Relaxed crystal structures

V5Se2S6 (C2/m), relaxed in r2SCAN:
{"group": "C2/m", "cell": {"a": 11.406, "b": 7.019, "c": 8.175, "beta": 133.5}, "sites": [["V", "2a", 0, 0, 0], ["V", "4h", 0, 0.2106, 0.5], ["V", "4i", 0.2427, 0, 0.955], ["Se", "4i", 0.3055, 0, 0.3294], ["S", "4i", 0.2112, 0, 0.6461], ["S", "8j", 0.0513, 0.2419, 0.8401]]}

YTcI (R-3m), relaxed in r2SCAN:
{"group": "R-3m", "cell": {"a": 4.089, "c": 37.181}, "sites": [["Y", "6c", 0, 0, 0.0586], ["Tc", "6c", 0, 0, 0.3371], ["I", "6c", 0, 0, 0.2183]]}

Cu4MnSe4 (R-3m), relaxed in r2SCAN:
{"group": "R-3m", "cell": {"a": 3.829, "c": 41.226}, "sites": [["Cu", "6c", 0, 0, 0.1077], ["Cu", "6c", 0, 0, 0.2665], ["Mn", "3a", 0, 0, 0], ["Se", "6c", 0, 0, 0.2089], ["Se", "6c", 0, 0, 0.3711]]}

LiCu4Se4 (P-3m1), no spin, relaxed in r2SCAN:
{"group": "P-3m1", "cell": {"a": 3.967, "c": 12.146}, "sites": [["Li", "1a", 0, 0, 0], ["Se", "2d", "1/3", "2/3", 0.1375], ["Cu", "2d", "2/3", "1/3", 0.1797], ["Cu", "2d", "1/3", "2/3", 0.3382], ["Se", "2c", 0, 0, 0.4009]]}

LiCu4Se4 (R-3m), no spin, relaxed in r2SCAN:
{"group": "R-3m", "cell": {"a": 3.778, "c": 41.476}, "sites": [["Cu", "6c", 0, 0, 0.1047], ["Cu", "6c", 0, 0, 0.2663], ["Li", "3a", 0, 0, 0], ["Se", "6c", 0, 0, 0.2076], ["Se", "6c", 0, 0, 0.3755]]}
